Relaxed surfaces of Pt5Ni26AuBGe29Si2 (Pm)

Miller indices refer to the conventional cell with roughly a = 10.7 Å, b = 6.9 Å, c = 11.8 Å, beta = 89.7°. A slab's termination, or an adsorbate's site, needn't be the most stable one. Unless it was free, the lattice is the bulk crystal's, which may come from another functional.

A (011) slab (2 Au, 2 B, 58 Ge, 52 Ni, 10 Pt and 4 Si atoms), relaxed in r2SCAN with the first 49 atoms held:
128
Lattice="10.7505 0 0 0.0443 13.6482 0 0 0 25.3084" pbc="T T F"
Ge 8.95 2.068 10.339
Ni 5.258 10.237 10.947
Ni 2.579 0.078 11.04
Ni 7.848 0.064 11.032
Ni 5.3 3.452 10.97
Ni 10.672 3.453 11.042
Ni 2.556 6.821 10.992
Ni 7.896 6.793 10.976
Pt 10.618 10.241 11.228
Pt 7.883 10.822 11.246
Ni 7.922 4.022 11.302
Ni 5.199 7.38 11.323
Ni 10.621 7.385 11.326
Ni 2.642 10.815 11.32
Ni 5.163 0.643 11.375
Ni 10.666 0.647 11.377
Ni 2.62 4.027 11.381
Ge 1.706 8.745 12.132
Ge 6.862 8.737 12.127
Ge 6.138 12.287 12.142
Ge 6.856 2.032 12.198
Ge 1.57 2.059 12.214
Ge 0.917 5.406 12.184
Ge 6.258 5.404 12.168
Ge 1.061 12.311 12.162
Ge 8.95 0.419 13.122
Ge 8.965 6.961 13.095
Ge 3.593 0.285 13.209
Ge 4.255 3.65 13.156
Ge 9.58 3.662 13.163
Ge 3.614 7.021 13.157
Ge 4.242 10.468 13.153
B 9.838 10.591 13.225
Pt 10.618 8.671 13.878
Au 8.046 11.784 13.932
Ni 5.3 1.638 14.033
Ni 10.672 1.701 14
Ni 2.564 5.039 13.979
Ni 7.879 5.053 13.987
Ni 5.258 8.423 14.01
Ni 2.642 11.919 14.012
Ni 2.62 2.274 14.34
Ni 5.251 5.635 14.332
Ni 10.611 5.623 14.325
Ni 2.642 9.028 14.337
Pt 10.698 12.474 14.341
Ni 7.922 2.202 14.374
Pt 7.883 8.966 14.379
Ni 5.312 12.535 14.377
Ge 8.833 3.869 7.106
Ge 8.874 10.349 7.133
Ge 4.292 0.178 7.261
Ge 3.559 3.631 7.329
Ge 4.309 7 7.292
Ge 9.64 7.016 7.318
Ge 3.599 10.405 7.316
B 9.643 0.209 7.828
Au 7.797 1.662 7.923
Pt 10.618 11.941 8.058
Ni 2.66 1.606 8.166
Pt 10.48 2.145 8.21
Ni 5.243 4.99 8.231
Ni 10.585 5.011 8.203
Ni 2.641 8.376 8.182
Ni 7.945 8.432 8.161
Ni 5.264 11.784 8.216
Pt 7.981 12.519 8.227
Ni 5.207 2.305 8.44
Ni 2.66 5.667 8.412
Ni 10.548 9.049 8.379
Ni 5.244 9.089 8.421
Ni 2.697 12.457 8.372
Ni 7.992 5.655 8.469
Si 6.952 10.425 9.019
Ge 1.019 0.262 9.149
Ge 1.541 3.666 9.095
Si 6.896 3.728 9.137
Ge 0.913 7.052 9.089
Ge 6.264 7.057 9.097
Ge 1.576 10.409 9.057
Ge 6.114 0.217 9.184
Ge 3.606 2.065 10.226
Ge 4.199 5.417 10.231
Ge 9.592 5.406 10.24
Ge 8.996 8.722 10.162
Ge 3.649 8.806 10.196
Ge 4.174 12.233 10.209
Ge 9.65 12.357 10.323
Si 6.856 0.295 15.126
Ge 6.291 3.645 15.11
Ge 0.939 3.665 15.104
Ge 1.531 7.042 15.093
Si 6.864 6.954 15.09
Ge 1.581 0.351 15.18
Ge 1.096 10.493 15.208
Ge 6.16 10.466 15.188
Ge 4.224 2.047 16.238
Ge 8.943 5.331 16.208
Ge 3.566 5.442 16.205
Ge 3.624 12.294 16.241
Ge 9.629 2.032 16.257
Ge 4.217 8.843 16.253
Ge 9.699 9.018 16.328
Ge 9.027 12.318 16.512
Ni 5.333 0.043 16.846
Ni 5.313 6.82 16.828
Ni 2.498 3.43 16.919
Ni 7.835 3.382 16.928
Ni 0.022 0.048 17.011
Ni 2.563 10.282 17.025
Ni 7.83 10.31 16.969
Ni 7.861 0.712 17.06
Ni 5.261 4.08 17.11
Pt 10.706 6.831 17.083
Ni 2.556 7.492 17.141
Ni 2.566 0.692 17.21
Ni 10.701 4.058 17.151
Pt 7.873 7.515 17.155
Ni 5.267 10.933 17.218
Ni 0.039 10.966 17.221
Ge 6.186 2.051 18.034
Ge 6.928 12.36 18.05
Ge 0.878 2.081 18.054
Ge 1.701 5.401 18.144
Ge 6.914 5.402 18.073
Ge 6.131 8.936 18.142
Ge 1.716 12.333 18.131
Ge 0.953 8.95 18.188

A (011) slab (2 Au, 2 B, 58 Ge, 52 Ni, 10 Pt and 4 Si atoms), relaxed in r2SCAN with the first 64 atoms held:
128
Lattice="10.7505 0 0 0.0443 13.6482 0 0 0 25.3084" pbc="T T F"
Ge 8.833 3.869 5.856
Ge 8.874 10.349 5.883
Ge 4.292 0.178 6.011
Ge 4.309 7 6.042
Ge 3.559 3.631 6.079
Ge 9.64 7.016 6.068
Ge 3.599 10.405 6.066
B 9.643 0.209 6.578
Au 7.797 1.662 6.673
Pt 10.618 11.941 6.808
Ni 2.66 1.606 6.916
Ni 2.641 8.376 6.932
Ni 7.945 8.432 6.911
Pt 10.48 2.145 6.96
Ni 5.243 4.99 6.981
Ni 10.585 5.011 6.953
Ni 5.264 11.784 6.966
Pt 7.981 12.519 6.977
Ni 10.548 9.049 7.129
Ni 2.697 12.457 7.122
Ni 5.207 2.305 7.19
Ni 2.66 5.667 7.162
Ni 7.992 5.655 7.219
Ni 5.244 9.089 7.171
Ge 1.541 3.666 7.845
Ge 0.913 7.052 7.839
Ge 6.264 7.057 7.847
Ge 1.576 10.409 7.807
Si 6.952 10.425 7.769
Ge 6.114 0.217 7.934
Ge 1.019 0.262 7.899
Si 6.896 3.728 7.887
Ge 8.996 8.722 8.912
Ge 3.649 8.806 8.946
Ge 3.606 2.065 8.976
Ge 4.199 5.417 8.981
Ge 9.592 5.406 8.99
Ge 4.174 12.233 8.959
Ge 8.95 2.068 9.089
Ge 9.65 12.357 9.073
Ni 5.3 3.452 9.72
Ni 2.556 6.821 9.742
Ni 7.896 6.793 9.726
Ni 5.258 10.237 9.697
Ni 2.579 0.078 9.79
Ni 7.848 0.064 9.782
Ni 10.672 3.453 9.792
Pt 10.618 10.241 9.978
Pt 7.883 10.822 9.996
Ni 5.163 0.643 10.125
Ni 10.666 0.647 10.127
Ni 2.62 4.027 10.131
Ni 7.922 4.022 10.052
Ni 5.199 7.38 10.073
Ni 10.621 7.385 10.076
Ni 2.642 10.815 10.07
Ge 6.856 2.032 10.948
Ge 0.917 5.406 10.934
Ge 6.258 5.404 10.918
Ge 1.706 8.745 10.882
Ge 6.862 8.737 10.877
Ge 1.061 12.311 10.912
Ge 6.138 12.287 10.892
Ge 1.57 2.059 10.964
Ge 8.969 0.458 11.881
Ge 4.249 3.731 11.912
Ge 9.563 3.728 11.925
Ge 8.965 7.035 11.85
Ge 3.642 7.099 11.92
Ge 4.248 10.525 11.908
Ge 3.591 0.35 11.956
B 9.825 10.624 12.015
Pt 10.629 8.728 12.657
Au 8.045 11.872 12.741
Ni 5.282 1.717 12.794
Ni 10.649 1.79 12.781
Ni 2.576 5.143 12.753
Ni 7.908 5.152 12.797
Ni 5.268 8.496 12.828
Ni 2.653 11.996 12.774
Ni 10.586 5.695 13.028
Ni 7.953 2.248 13.112
Ni 2.638 2.35 13.05
Ni 5.253 5.703 13.071
Ni 2.684 9.087 13.054
Pt 7.92 9.055 13.086
Pt 10.684 12.511 13.074
Ni 5.269 12.581 13.081
Ge 0.95 3.746 13.848
Ge 6.309 3.705 13.847
Si 6.881 7.039 13.842
Si 6.836 0.35 13.859
Ge 1.571 0.419 13.91
Ge 1.525 7.106 13.851
Ge 6.169 10.528 13.942
Ge 1.129 10.55 13.96
Ge 4.221 2.124 14.983
Ge 9.633 2.109 15.021
Ge 8.965 5.41 14.983
Ge 3.573 5.523 14.965
Ge 4.214 8.921 15.031
Ge 3.626 12.364 14.992
Ge 9.709 9.089 15.096
Ge 9.036 12.391 15.302
Ni 5.329 0.118 15.581
Ni 5.324 6.899 15.566
Ni 2.503 3.507 15.663
Ni 7.837 3.459 15.67
Ni 7.838 10.382 15.714
Ni 0.033 0.123 15.75
Ni 7.854 0.788 15.79
Ni 5.268 4.154 15.844
Ni 2.569 10.359 15.798
Ni 2.567 0.765 15.942
Ni 10.716 4.129 15.909
Pt 10.718 6.906 15.856
Ni 2.557 7.564 15.903
Pt 7.883 7.591 15.915
Ni 0.057 11.04 15.965
Ni 5.272 11.009 15.971
Ge 6.187 2.124 16.774
Ge 0.891 2.151 16.805
Ge 6.912 5.476 16.818
Ge 6.921 12.444 16.802
Ge 1.713 5.47 16.907
Ge 6.144 9.017 16.9
Ge 1.724 12.416 16.886
Ge 0.959 9.029 16.956

A (011) slab with H2O added as an adsorbate (2 Au, 2 B, 58 Ge, 2 H, 52 Ni, 1 O, 10 Pt and 4 Si atoms), relaxed in r2SCAN with the first 64 atoms held:
131
Lattice="10.7505 0 0 0.0443 13.6482 0 0 0 25.3084" pbc="T T F"
Ge 1.701 5.401 5.914
Ge 6.131 8.936 5.916
Ge 0.953 8.95 5.871
Ge 1.716 12.333 5.927
Ge 0.878 2.081 6.004
Ge 6.186 2.051 6.024
Ge 6.914 5.402 5.985
Ge 6.928 12.36 6.009
Ni 2.566 0.692 6.848
Ni 5.267 10.933 6.84
Ni 0.039 10.966 6.838
Ni 5.261 4.08 6.948
Ni 10.701 4.058 6.907
Ni 2.556 7.492 6.917
Pt 7.873 7.515 6.903
Ni 0.022 0.048 7.048
Ni 7.861 0.712 6.999
Pt 10.706 6.831 6.975
Ni 2.563 10.282 7.033
Ni 2.498 3.43 7.14
Ni 7.835 3.382 7.131
Ni 7.83 10.31 7.089
Ni 5.333 0.043 7.212
Ni 5.313 6.82 7.23
Ge 9.027 12.318 7.546
Ge 9.699 9.018 7.73
Ge 4.224 2.047 7.821
Ge 9.629 2.032 7.802
Ge 4.217 8.843 7.805
Ge 3.624 12.294 7.818
Ge 8.943 5.331 7.85
Ge 3.566 5.442 7.853
Si 6.856 0.295 8.932
Ge 1.581 0.351 8.878
Ge 6.291 3.645 8.948
Ge 1.096 10.493 8.85
Ge 6.16 10.466 8.87
Ge 0.939 3.665 8.954
Ge 1.531 7.042 8.965
Si 6.864 6.954 8.968
Ni 7.922 2.202 9.685
Ni 2.62 2.274 9.719
Ni 5.251 5.635 9.726
Ni 10.611 5.623 9.733
Ni 2.642 9.028 9.721
Pt 7.883 8.966 9.679
Ni 5.312 12.535 9.681
Pt 10.698 12.474 9.717
Ni 5.3 1.638 10.025
Ni 5.258 8.423 10.048
Ni 2.642 11.919 10.046
Ni 10.672 1.701 10.059
Ni 2.564 5.039 10.079
Ni 7.879 5.053 10.071
Au 8.046 11.784 10.126
Pt 10.618 8.671 10.18
Ge 3.593 0.285 10.85
B 9.838 10.591 10.833
Ge 8.95 0.419 10.936
Ge 4.255 3.65 10.902
Ge 9.58 3.662 10.895
Ge 3.614 7.021 10.902
Ge 4.242 10.468 10.906
Ge 8.965 6.961 10.964
Ge 1.547 1.968 11.868
Ge 6.851 1.979 11.866
Ge 0.926 5.336 11.874
Ge 6.267 5.329 11.889
Ge 1.696 8.692 11.924
Ge 6.849 8.677 11.923
Ge 6.154 12.235 11.934
Ge 1.038 12.264 11.906
Ni 5.188 0.575 12.722
Ni 2.583 3.934 12.719
Ni 5.224 7.288 12.746
Ni 10.644 7.302 12.741
Ni 10.646 0.569 12.807
Ni 7.902 3.943 12.799
Pt 10.626 10.195 12.788
Ni 2.616 10.747 12.754
Pt 7.866 10.737 12.853
Ni 2.527 0.021 13.012
Ni 7.837 0.028 13.003
Ni 10.696 3.376 12.971
Ni 7.877 6.732 13.046
Ni 2.533 6.76 13.033
Ni 5.308 3.384 13.077
Ni 5.276 10.205 13.081
Ge 3.61 1.988 13.837
Ge 8.984 2.015 13.756
Ge 4.18 5.344 13.82
Ge 9.589 5.333 13.803
Ge 3.673 8.741 13.846
Ge 4.152 12.183 13.848
Ge 9.603 12.291 13.775
Ge 9.012 8.649 13.887
Ge 6.142 0.121 14.895
Si 6.896 3.63 14.937
Ge 0.967 0.161 14.992
Ge 1.553 3.602 14.957
Ge 0.919 6.972 14.974
Ge 6.264 6.968 14.959
Ge 1.597 10.305 14.99
Si 6.958 10.341 15.072
Ni 5.211 2.21 15.616
Ni 7.992 5.564 15.57
Ni 5.247 9.003 15.632
Ni 2.665 5.589 15.651
Ni 10.549 8.96 15.674
Ni 2.689 12.369 15.701
Ni 5.238 4.901 15.815
Ni 10.587 4.942 15.845
Ni 5.257 11.699 15.832
Ni 2.652 1.522 15.896
Pt 10.524 2.126 15.856
Ni 2.66 8.286 15.859
Ni 7.948 8.337 15.886
Pt 7.987 12.41 15.892
Pt 10.631 11.78 15.973
Au 7.841 1.55 16.117
B 9.655 0.113 16.55
Ge 3.56 3.544 16.738
Ge 9.639 6.928 16.736
Ge 4.291 0.095 16.792
Ge 4.322 6.914 16.774
Ge 3.602 10.311 16.751
Ge 8.838 3.786 16.947
Ge 8.878 10.241 16.952
O 9.966 0.161 18.137
H 10.546 0.936 18.275
H 10.495 12.999 18.383

A (011) slab with H2O added as an adsorbate (2 Au, 2 B, 58 Ge, 2 H, 52 Ni, 1 O, 10 Pt and 4 Si atoms), relaxed in r2SCAN with the first 64 atoms held:
131
Lattice="10.7505 0 0 0.0443 13.6482 0 0 0 25.3084" pbc="T T F"
Ge 8.833 3.869 5.856
Ge 8.874 10.349 5.883
Ge 4.292 0.178 6.011
Ge 4.309 7 6.042
Ge 3.559 3.631 6.079
Ge 9.64 7.016 6.068
Ge 3.599 10.405 6.066
B 9.643 0.209 6.578
Au 7.797 1.662 6.673
Pt 10.618 11.941 6.808
Ni 2.66 1.606 6.916
Ni 2.641 8.376 6.932
Ni 7.945 8.432 6.911
Pt 10.48 2.145 6.96
Ni 5.243 4.99 6.981
Ni 10.585 5.011 6.953
Ni 5.264 11.784 6.966
Pt 7.981 12.519 6.977
Ni 10.548 9.049 7.129
Ni 2.697 12.457 7.122
Ni 5.207 2.305 7.19
Ni 2.66 5.667 7.162
Ni 7.992 5.655 7.219
Ni 5.244 9.089 7.171
Ge 1.541 3.666 7.845
Ge 0.913 7.052 7.839
Ge 6.264 7.057 7.847
Ge 1.576 10.409 7.807
Si 6.952 10.425 7.769
Ge 6.114 0.217 7.934
Ge 1.019 0.262 7.899
Si 6.896 3.728 7.887
Ge 8.996 8.722 8.912
Ge 3.649 8.806 8.946
Ge 3.606 2.065 8.976
Ge 4.199 5.417 8.981
Ge 9.592 5.406 8.99
Ge 4.174 12.233 8.959
Ge 8.95 2.068 9.089
Ge 9.65 12.357 9.073
Ni 5.3 3.452 9.72
Ni 2.556 6.821 9.742
Ni 7.896 6.793 9.726
Ni 5.258 10.237 9.697
Ni 2.579 0.078 9.79
Ni 7.848 0.064 9.782
Ni 10.672 3.453 9.792
Pt 10.618 10.241 9.978
Pt 7.883 10.822 9.996
Ni 5.163 0.643 10.125
Ni 10.666 0.647 10.127
Ni 2.62 4.027 10.131
Ni 7.922 4.022 10.052
Ni 5.199 7.38 10.073
Ni 10.621 7.385 10.076
Ni 2.642 10.815 10.07
Ge 6.856 2.032 10.948
Ge 0.917 5.406 10.934
Ge 6.258 5.404 10.918
Ge 1.706 8.745 10.882
Ge 6.862 8.737 10.877
Ge 1.061 12.311 10.912
Ge 6.138 12.287 10.892
Ge 1.57 2.059 10.964
Ge 8.959 7.026 11.848
Ge 8.983 0.458 11.882
Ge 4.253 3.726 11.906
Ge 9.568 3.719 11.924
Ge 3.64 7.095 11.921
Ge 4.243 10.532 11.915
Ge 3.582 0.355 11.963
B 9.836 10.627 12.008
Pt 10.622 8.721 12.648
Ni 2.577 5.133 12.748
Au 8.071 11.857 12.728
Ni 5.28 1.705 12.794
Ni 10.671 1.777 12.791
Ni 7.902 5.138 12.79
Ni 5.263 8.494 12.824
Ni 2.659 12.006 12.801
Ni 2.64 2.356 13.039
Ni 10.581 5.694 13.025
Ni 7.955 2.247 13.101
Ni 5.246 5.7 13.067
Pt 7.909 9.041 13.088
Ni 2.686 9.085 13.057
Pt 10.715 12.538 13.093
Ni 5.269 12.579 13.076
Si 6.85 0.344 13.848
Ge 0.944 3.742 13.834
Ge 6.3 3.695 13.848
Si 6.871 7.028 13.846
Ge 1.524 7.099 13.844
Ge 1.114 10.545 13.94
Ge 6.171 10.531 13.944
Ge 1.603 0.445 14.006
Ge 4.197 2.095 14.978
Ge 9.618 2.1 14.997
Ge 8.941 5.404 14.972
Ge 3.569 5.511 14.961
Ge 4.216 8.911 15.033
Ge 3.618 12.357 15.023
Ge 9.689 9.055 15.077
Ge 9.013 12.39 15.275
Ni 5.351 0.095 15.549
Ni 2.484 3.498 15.644
Ni 5.316 6.887 15.569
Ni 7.833 3.45 15.663
Ni 7.839 10.371 15.712
Ni 0.013 0.11 15.791
Ni 7.859 0.775 15.792
Ni 5.256 4.136 15.844
Pt 10.707 6.885 15.84
Ni 2.545 10.332 15.772
Ni 10.694 4.132 15.883
Ni 2.548 7.557 15.895
Pt 7.868 7.572 15.923
Ni 10.746 11.001 15.925
Ni 5.277 11.005 15.976
Ni 2.565 0.737 16.107
Ge 6.198 2.119 16.77
Ge 0.813 2.167 16.801
Ge 6.898 5.453 16.826
Ge 6.926 12.436 16.819
Ge 1.704 5.453 16.892
Ge 6.144 9.013 16.904
Ge 1.64 12.303 16.889
Ge 0.932 9.004 16.952
H 4.086 1.56 18.101
O 3.35 0.923 18.152
H 3.772 0.081 18.37

A (011) slab with NH3 added as an adsorbate (2 Au, 2 B, 58 Ge, 3 H, 1 N, 52 Ni, 10 Pt and 4 Si atoms), relaxed in r2SCAN with the first 64 atoms held:
132
Lattice="10.7505 0 0 0.0443 13.6482 0 0 0 25.3084" pbc="T T F"
Ge 1.701 5.401 5.914
Ge 6.131 8.936 5.916
Ge 0.953 8.95 5.871
Ge 1.716 12.333 5.927
Ge 0.878 2.081 6.004
Ge 6.186 2.051 6.024
Ge 6.914 5.402 5.985
Ge 6.928 12.36 6.009
Ni 2.566 0.692 6.848
Ni 5.267 10.933 6.84
Ni 0.039 10.966 6.838
Ni 5.261 4.08 6.948
Ni 10.701 4.058 6.907
Ni 2.556 7.492 6.917
Pt 7.873 7.515 6.903
Ni 0.022 0.048 7.048
Ni 7.861 0.712 6.999
Pt 10.706 6.831 6.975
Ni 2.563 10.282 7.033
Ni 2.498 3.43 7.14
Ni 7.835 3.382 7.131
Ni 7.83 10.31 7.089
Ni 5.333 0.043 7.212
Ni 5.313 6.82 7.23
Ge 9.027 12.318 7.546
Ge 9.699 9.018 7.73
Ge 4.224 2.047 7.821
Ge 9.629 2.032 7.802
Ge 4.217 8.843 7.805
Ge 3.624 12.294 7.818
Ge 8.943 5.331 7.85
Ge 3.566 5.442 7.853
Si 6.856 0.295 8.932
Ge 1.581 0.351 8.878
Ge 6.291 3.645 8.948
Ge 1.096 10.493 8.85
Ge 6.16 10.466 8.87
Ge 0.939 3.665 8.954
Ge 1.531 7.042 8.965
Si 6.864 6.954 8.968
Ni 7.922 2.202 9.685
Ni 2.62 2.274 9.719
Ni 5.251 5.635 9.726
Ni 10.611 5.623 9.733
Ni 2.642 9.028 9.721
Pt 7.883 8.966 9.679
Ni 5.312 12.535 9.681
Pt 10.698 12.474 9.717
Ni 5.3 1.638 10.025
Ni 5.258 8.423 10.048
Ni 2.642 11.919 10.046
Ni 10.672 1.701 10.059
Ni 2.564 5.039 10.079
Ni 7.879 5.053 10.071
Au 8.046 11.784 10.126
Pt 10.618 8.671 10.18
Ge 3.593 0.285 10.85
B 9.838 10.591 10.833
Ge 8.95 0.419 10.936
Ge 4.255 3.65 10.902
Ge 9.58 3.662 10.895
Ge 3.614 7.021 10.902
Ge 4.242 10.468 10.906
Ge 8.965 6.961 10.964
Ge 1.548 1.968 11.868
Ge 6.852 1.979 11.866
Ge 0.926 5.338 11.873
Ge 6.268 5.329 11.888
Ge 1.696 8.692 11.924
Ge 6.849 8.678 11.923
Ge 6.156 12.234 11.934
Ge 1.039 12.264 11.906
Ni 5.187 0.574 12.718
Ni 2.585 3.936 12.716
Ni 5.224 7.289 12.746
Ni 10.645 7.303 12.741
Ni 10.648 0.568 12.804
Ni 7.903 3.943 12.799
Pt 10.625 10.195 12.787
Ni 2.616 10.747 12.753
Pt 7.866 10.737 12.857
Ni 2.526 0.023 13.016
Ni 7.837 0.029 13.004
Ni 10.698 3.379 12.968
Ni 7.876 6.732 13.047
Ni 2.533 6.76 13.034
Ni 5.31 3.385 13.076
Ni 5.277 10.205 13.081
Ge 3.612 1.989 13.834
Ge 8.991 2.014 13.757
Ge 4.181 5.344 13.821
Ge 9.59 5.335 13.802
Ge 3.673 8.742 13.846
Ge 4.151 12.183 13.845
Ge 9.604 12.292 13.778
Ge 9.012 8.649 13.886
Ge 6.138 0.119 14.892
Si 6.897 3.626 14.937
Ge 0.953 0.164 15.003
Ge 1.559 3.608 14.951
Ge 0.917 6.973 14.975
Ge 6.264 6.967 14.959
Ge 1.596 10.304 14.987
Si 6.957 10.341 15.075
Ni 5.211 2.209 15.615
Ni 7.991 5.56 15.571
Ni 5.246 9.002 15.633
Ni 2.666 5.592 15.651
Ni 10.545 8.963 15.675
Ni 2.686 12.371 15.694
Pt 10.527 2.143 15.838
Ni 5.238 4.899 15.814
Ni 10.586 4.944 15.844
Ni 5.253 11.699 15.831
Ni 2.652 1.521 15.888
Ni 2.66 8.287 15.859
Ni 7.947 8.337 15.886
Pt 7.982 12.405 15.887
Pt 10.63 11.779 15.966
Au 7.846 1.54 16.105
B 9.66 0.121 16.593
Ge 3.559 3.542 16.737
Ge 9.638 6.927 16.736
Ge 4.286 0.094 16.792
Ge 4.323 6.914 16.774
Ge 3.598 10.313 16.752
Ge 8.841 3.779 16.945
Ge 8.878 10.242 16.954
N 9.955 0.144 18.178
H 0.211 0.105 18.342
H 9.6 1.001 18.601
H 9.568 12.988 18.634

A (011) slab with NH3 added as an adsorbate (2 Au, 2 B, 58 Ge, 3 H, 1 N, 52 Ni, 10 Pt and 4 Si atoms), relaxed in r2SCAN with the first 64 atoms held:
132
Lattice="10.7505 0 0 0.0443 13.6482 0 0 0 25.3084" pbc="T T F"
Ge 8.833 3.869 5.856
Ge 8.874 10.349 5.883
Ge 4.292 0.178 6.011
Ge 4.309 7 6.042
Ge 3.559 3.631 6.079
Ge 9.64 7.016 6.068
Ge 3.599 10.405 6.066
B 9.643 0.209 6.578
Au 7.797 1.662 6.673
Pt 10.618 11.941 6.808
Ni 2.66 1.606 6.916
Ni 2.641 8.376 6.932
Ni 7.945 8.432 6.911
Pt 10.48 2.145 6.96
Ni 5.243 4.99 6.981
Ni 10.585 5.011 6.953
Ni 5.264 11.784 6.966
Pt 7.981 12.519 6.977
Ni 10.548 9.049 7.129
Ni 2.697 12.457 7.122
Ni 5.207 2.305 7.19
Ni 2.66 5.667 7.162
Ni 7.992 5.655 7.219
Ni 5.244 9.089 7.171
Ge 1.541 3.666 7.845
Ge 0.913 7.052 7.839
Ge 6.264 7.057 7.847
Ge 1.576 10.409 7.807
Si 6.952 10.425 7.769
Ge 6.114 0.217 7.934
Ge 1.019 0.262 7.899
Si 6.896 3.728 7.887
Ge 8.996 8.722 8.912
Ge 3.649 8.806 8.946
Ge 3.606 2.065 8.976
Ge 4.199 5.417 8.981
Ge 9.592 5.406 8.99
Ge 4.174 12.233 8.959
Ge 8.95 2.068 9.089
Ge 9.65 12.357 9.073
Ni 5.3 3.452 9.72
Ni 2.556 6.821 9.742
Ni 7.896 6.793 9.726
Ni 5.258 10.237 9.697
Ni 2.579 0.078 9.79
Ni 7.848 0.064 9.782
Ni 10.672 3.453 9.792
Pt 10.618 10.241 9.978
Pt 7.883 10.822 9.996
Ni 5.163 0.643 10.125
Ni 10.666 0.647 10.127
Ni 2.62 4.027 10.131
Ni 7.922 4.022 10.052
Ni 5.199 7.38 10.073
Ni 10.621 7.385 10.076
Ni 2.642 10.815 10.07
Ge 6.856 2.032 10.948
Ge 0.917 5.406 10.934
Ge 6.258 5.404 10.918
Ge 1.706 8.745 10.882
Ge 6.862 8.737 10.877
Ge 1.061 12.311 10.912
Ge 6.138 12.287 10.892
Ge 1.57 2.059 10.964
Ge 8.957 7.026 11.848
Ge 8.985 0.459 11.881
Ge 4.254 3.724 11.906
Ge 9.569 3.719 11.923
Ge 3.64 7.096 11.92
Ge 4.241 10.535 11.917
Ge 3.579 0.358 11.965
B 9.849 10.635 12.008
Pt 10.621 8.722 12.646
Ni 2.578 5.135 12.747
Au 8.077 11.855 12.724
Ni 5.279 1.702 12.806
Ni 10.675 1.777 12.79
Ni 7.9 5.137 12.788
Ni 5.261 8.496 12.826
Ni 2.66 12.01 12.807
Ni 2.64 2.36 13.036
Ni 10.58 5.698 13.023
Ni 7.954 2.248 13.099
Ni 5.244 5.701 13.065
Pt 7.906 9.039 13.087
Ni 2.685 9.087 13.057
Pt 10.724 12.547 13.096
Ni 5.267 12.579 13.074
Si 6.86 0.337 13.837
Ge 0.944 3.746 13.829
Ge 6.295 3.695 13.844
Si 6.869 7.028 13.845
Ge 1.523 7.101 13.844
Ge 1.111 10.547 13.936
Ge 6.171 10.534 13.943
Ge 1.61 0.456 14.036
Ge 4.177 2.092 14.988
Ge 9.622 2.104 14.985
Ge 8.937 5.41 14.968
Ge 3.566 5.514 14.961
Ge 4.212 8.916 15.036
Ge 3.613 12.361 15.029
Ge 9.686 9.047 15.073
Ge 9.003 12.386 15.267
Ni 5.357 0.098 15.523
Ni 2.474 3.505 15.643
Ni 7.838 3.453 15.647
Ni 5.312 6.889 15.567
Ni 7.839 10.368 15.708
Ni 10.748 0.112 15.787
Ni 7.869 0.775 15.782
Ni 5.253 4.139 15.841
Pt 10.706 6.883 15.838
Ni 2.537 10.335 15.772
Ni 10.688 4.136 15.875
Ni 2.545 7.559 15.895
Pt 7.863 7.572 15.923
Ni 10.729 10.992 15.914
Ni 5.277 11.009 15.975
Ni 2.559 0.732 16.182
Ge 6.205 2.118 16.734
Ge 0.781 2.172 16.808
Ge 6.894 5.453 16.826
Ge 6.923 12.44 16.823
Ge 1.701 5.452 16.893
Ge 6.143 9.018 16.903
Ge 1.61 12.285 16.884
Ge 0.925 9 16.956
N 3.362 0.869 18.088
H 4.044 0.127 18.225
H 3.859 1.751 18.191
H 2.676 0.8 18.834
